Relaxed crystal structures

LuRu2CP (Cmcm), relaxed in r2SCAN:
{"group": "Cmcm", "cell": {"a": 3.689, "b": 11.061, "c": 6.954}, "sites": [["Lu", "4c", 0, 0.4588, 0.25], ["Ru", "8f", 0, 0.1641, 0.0519], ["C", "4a", 0, 0, 0], ["P", "4c", 0, 0.7329, 0.25]]}

RuP4 (P21/c), relaxed in r2SCAN:
{"group": "P2_1/c", "cell": {"a": 5.305, "b": 5.17, "c": 6.372, "beta": 110.54}, "sites": [["Ru", "2a", 0, 0, 0], ["P", "4e", 0.2279, 0.168, 0.3672], ["P", "4e", 0.3357, 0.7056, 1.0475]]}

RuP4 (P21/c), no spin, relaxed in r2SCAN:
{"group": "P2_1/c", "cell": {"a": 4.703, "b": 4.691, "c": 7.122, "beta": 99.5}, "sites": [["Ru", "2a", 0, 0, 0], ["P", "4e", 0.215, 0.1911, 0.7485], ["P", "4e", 0.3798, 0.6493, 0.0888]]}

BaRuO3 (Pm-3m), relaxed in r2SCAN:
{"group": "Pm-3m", "cell": {"a": 4.014}, "sites": [["Ba", "1a", 0, 0, 0], ["Ru", "1b", 0.5, 0.5, 0.5], ["O", "3c", 0, 0.5, 0.5]]}

Re2RuAl2 (I4/mmm), relaxed in r2SCAN:
{"group": "I4/mmm", "cell": {"a": 3.013, "c": 15.326}, "sites": [["Ru", "2a", 0, 0, 0], ["Al", "4e", 0, 0, 0.4083], ["Re", "4e", 0, 0, 0.2024]]}

TiRu2Os3Al4 (R-3m), relaxed in r2SCAN:
{"group": "R-3m", "cell": {"a": 4.262, "c": 26.02}, "sites": [["Ti", "3a", 0, 0, 0], ["Ru", "6c", 0, 0, 0.1004], ["Al", "6c", 0, 0, 0.1999], ["Os", "6c", 0, 0, 0.2993], ["Al", "6c", 0, 0, 0.4003], ["Os", "3b", 0, 0, 0.5]]}

Ti3Ru2Os3Be2 (R-3m), relaxed in r2SCAN:
{"group": "R-3m", "cell": {"a": 4.227, "c": 25.667}, "sites": [["Ti", "3a", 0, 0, 0], ["Os", "6c", 0, 0, 0.0992], ["Ti", "6c", 0, 0, 0.2032], ["Ru", "6c", 0, 0, 0.3008], ["Be", "6c", 0, 0, 0.4012], ["Os", "3b", 0, 0, 0.5]]}

V2Re3Ru2Al3 (P4/mmm), relaxed in r2SCAN:
{"group": "P4/mmm", "cell": {"a": 3.016, "c": 15.001}, "sites": [["Al", "1a", 0, 0, 0], ["Ru", "2h", 0.5, 0.5, 0.1004], ["Al", "2g", 0, 0, 0.1941], ["Re", "2h", 0.5, 0.5, 0.3028], ["V", "2g", 0, 0, 0.3981], ["Re", "1d", 0.5, 0.5, 0.5]]}

V2Re3Ru2Al3 (R-3m), no spin, relaxed in r2SCAN:
{"group": "R-3m", "cell": {"a": 4.282, "c": 25.885}, "sites": [["Al", "3a", 0, 0, 0], ["Ru", "6c", 0, 0, 0.1006], ["Al", "6c", 0, 0, 0.2005], ["Re", "6c", 0, 0, 0.3021], ["V", "6c", 0, 0, 0.4012], ["Re", "3b", 0, 0, 0.5]]}

V2Re3Ru2Al3 (P4mm), no spin, relaxed in r2SCAN:
{"group": "P4mm", "cell": {"a": 3.03, "c": 14.992}, "sites": [["Ru", "1a", 0, 0, 0], ["Al", "1b", 0.5, 0.5, 0.0931], ["Al", "1a", 0, 0, 0.2016], ["Ru", "1b", 0.5, 0.5, 0.2859], ["Al", "1a", 0, 0, 0.3844], ["Re", "1b", 0.5, 0.5, 0.4952], ["Re", "1a", 0, 0, 0.5974], ["V", "1b", 0.5, 0.5, 0.7026], ["Re", "1a", 0, 0, 0.799], ["V", "1b", 0.5, 0.5, 0.9]]}

TiRu2Os3Al4 (P4/mmm), relaxed in r2SCAN:
{"group": "P4/mmm", "cell": {"a": 3.017, "c": 14.975}, "sites": [["Ti", "1a", 0, 0, 0], ["Os", "2h", 0.5, 0.5, 0.1029], ["Al", "2g", 0, 0, 0.2037], ["Ru", "2h", 0.5, 0.5, 0.301], ["Al", "2g", 0, 0, 0.3995], ["Os", "1d", 0.5, 0.5, 0.5]]}

TiRu3Os2Al4 (P4/mmm), relaxed in r2SCAN:
{"group": "P4/mmm", "cell": {"a": 3.016, "c": 14.954}, "sites": [["Ti", "1a", 0, 0, 0], ["Os", "2h", 0.5, 0.5, 0.103], ["Al", "2g", 0, 0, 0.2041], ["Ru", "2h", 0.5, 0.5, 0.3013], ["Al", "2g", 0, 0, 0.4009], ["Ru", "1d", 0.5, 0.5, 0.5]]}

Re2RuB2 (P63/mmc), no spin, relaxed in r2SCAN:
{"group": "P6_3/mmc", "cell": {"a": 2.858, "c": 15.831}, "sites": [["Ru", "2c", "1/3", "2/3", 0.25], ["Re", "4f", "1/3", "2/3", 0.0668], ["B", "4f", "1/3", "2/3", 0.6614]]}

Re2RuB2 (P63/mmc), relaxed in r2SCAN:
{"group": "P6_3/mmc", "cell": {"a": 2.836, "c": 15.938}, "sites": [["Ru", "2c", "1/3", "2/3", 0.25], ["Re", "4f", "1/3", "2/3", 0.6166], ["B", "4f", "1/3", "2/3", 0.0217]]}
